Relaxed structures from a DFT study of interstitial N in AlN (P63mc)

They can include metastable forms, forms that only their symmetry keeps from distorting, and reference structures, such as a clean host or a free molecule. Many lattices were held, and may come from another functional. Learned potentials proposed many of the starting structures, and made any amorphous part.

A supercell with the defect (80 Al and 81 N atoms, charge -1), relaxed in r2SCAN:
161
Lattice="-12.4285 0 0 6.2142 -5.3817 9.9579 -1.5536 13.4542 0" pbc="T T T"
Al -12.429 1.79 0.001
Al -9.322 1.794 0.002
Al -6.227 1.806 0.022
Al -3.102 1.806 0.015
Al -7.773 4.491 0.004
Al -4.66 4.487 0.004
Al -1.546 4.483 -0.001
Al -3.102 7.172 0.001
Al -10.873 9.86 0.002
Al -7.772 9.856 0.012
Al -1.548 9.86 0.004
Al -12.431 12.556 0.008
Al -9.335 12.557 0.024
N -10.864 4.427 1.802
N -9.271 7.193 1.803
N -10.873 -0.9 1.906
N -7.777 -0.902 1.917
N -4.664 -0.896 1.879
N -1.561 -0.896 1.874
N -9.317 1.784 1.897
N -6.224 1.797 1.915
N -3.103 1.804 1.911
N 0.004 1.791 1.9
N -7.772 4.487 1.904
N -4.657 4.483 1.903
N -1.543 4.49 1.901
N -6.206 7.171 1.893
N -3.102 7.174 1.897
N 0.015 7.167 1.897
N -10.878 9.854 1.903
N -7.771 9.857 1.907
N -4.663 9.87 1.874
N -1.553 9.862 1.9
Al -10.818 6.243 2.305
Al -10.87 0.895 2.492
Al -7.771 0.891 2.501
Al -4.66 0.895 2.477
Al -1.551 0.895 2.477
Al -9.324 3.58 2.51
Al -6.217 3.593 2.499
Al -3.097 3.596 2.499
Al 0.021 3.594 2.479
Al -7.767 6.285 2.509
Al -4.659 6.279 2.488
Al -1.547 6.285 2.497
Al -9.322 8.945 2.483
Al -6.209 8.965 2.478
Al -3.115 8.973 2.477
Al -0.005 8.962 2.5
Al -10.88 11.646 2.5
Al -7.765 11.655 2.477
Al -4.666 11.662 2.464
Al -1.563 11.664 2.471
N -10.385 5.983 4.035
N -9.328 -1.816 4.4
N -6.212 -1.81 4.382
N -3.11 -1.786 4.374
N -0.018 -1.764 4.373
N -7.752 0.863 4.395
N -4.654 0.896 4.382
N -1.549 0.912 4.378
N 1.559 0.887 4.391
N -9.276 3.503 4.405
N -6.198 3.579 4.393
N -3.09 3.603 4.397
N 0.019 3.607 4.377
N -7.691 6.28 4.405
N -4.664 6.277 4.383
N -1.621 6.306 4.387
N -9.338 8.942 4.382
N -6.212 8.97 4.382
N -3.126 8.983 4.387
N -0.064 9.026 4.392
Al -7.767 -0.923 4.974
Al -4.665 -0.899 4.966
Al -1.564 -0.877 4.963
Al 1.549 -0.903 4.977
Al -9.301 1.755 4.994
Al -6.211 1.786 4.973
Al -3.102 1.805 4.966
Al 0.011 1.809 4.968
Al -7.763 4.48 4.976
Al -4.655 4.488 4.977
Al -1.526 4.516 4.984
Al 1.594 4.469 5.005
Al -9.304 7.145 5.008
Al -6.195 7.178 4.992
Al -3.157 7.187 4.985
Al -7.779 9.845 4.966
Al 1.536 9.83 4.992
Al -4.676 9.878 4.972
Al -1.597 9.921 4.98
Al -0.257 7.328 5.144
N 1.257 6.456 5.23
N -6.213 -3.589 6.867
N -3.115 -3.586 6.87
N -0.029 -3.551 6.884
N 3.097 -3.597 6.894
N -7.767 -0.911 6.873
N -4.661 -0.899 6.869
N -1.561 -0.888 6.858
N 1.549 -0.901 6.88
N -6.209 1.785 6.875
N -3.104 1.798 6.869
N 0.002 1.788 6.867
N 3.125 1.761 6.892
N 1.584 4.393 6.92
N -7.754 4.474 6.884
N -4.658 4.486 6.876
N -1.543 4.499 6.884
N -9.234 7.194 6.926
N -6.197 7.177 6.891
N -3.14 7.181 6.886
N -0.158 7.271 7.041
Al 1.52 6.296 7.221
Al -3.102 -1.796 7.449
Al -1.547 0.899 7.447
Al -6.216 -1.806 7.451
Al -0.014 -1.772 7.475
Al 3.107 -1.798 7.468
Al -7.757 0.879 7.468
Al -4.656 0.895 7.455
Al 1.556 0.896 7.467
Al -6.207 3.582 7.463
Al -3.099 3.596 7.451
Al 0.012 3.581 7.474
Al 3.129 3.561 7.483
Al -7.745 6.269 7.486
Al -4.67 6.276 7.482
Al -1.611 6.279 7.536
Al -6.219 8.967 7.467
Al -3.117 8.974 7.474
Al -0.034 9.027 7.536
Al 3.114 8.962 7.478
N -6.222 -1.805 9.342
N -3.09 -1.804 9.338
N -1.538 0.889 9.337
N -3.108 3.598 9.343
N 1.542 6.282 9.292
N -4.661 -4.485 9.369
N -1.555 -4.487 9.375
N 4.658 -4.474 9.377
N 1.546 -4.446 9.419
N -0.004 -1.784 9.375
N 3.109 -1.786 9.37
N -4.653 0.89 9.356
N 1.557 0.896 9.367
N 4.67 0.891 9.368
N -6.207 3.581 9.365
N -0.009 3.581 9.372
N 3.123 3.577 9.38
N -7.756 6.268 9.385
N -4.666 6.275 9.381
N -1.586 6.266 9.418
Al -4.654 -0.928 9.9
Al -6.211 1.792 9.948
Al -3.08 1.802 9.9
Al 1.555 4.506 9.907
Al 0.006 7.172 9.908
Al 3.084 7.162 9.907
Al 0.003 1.792 9.957
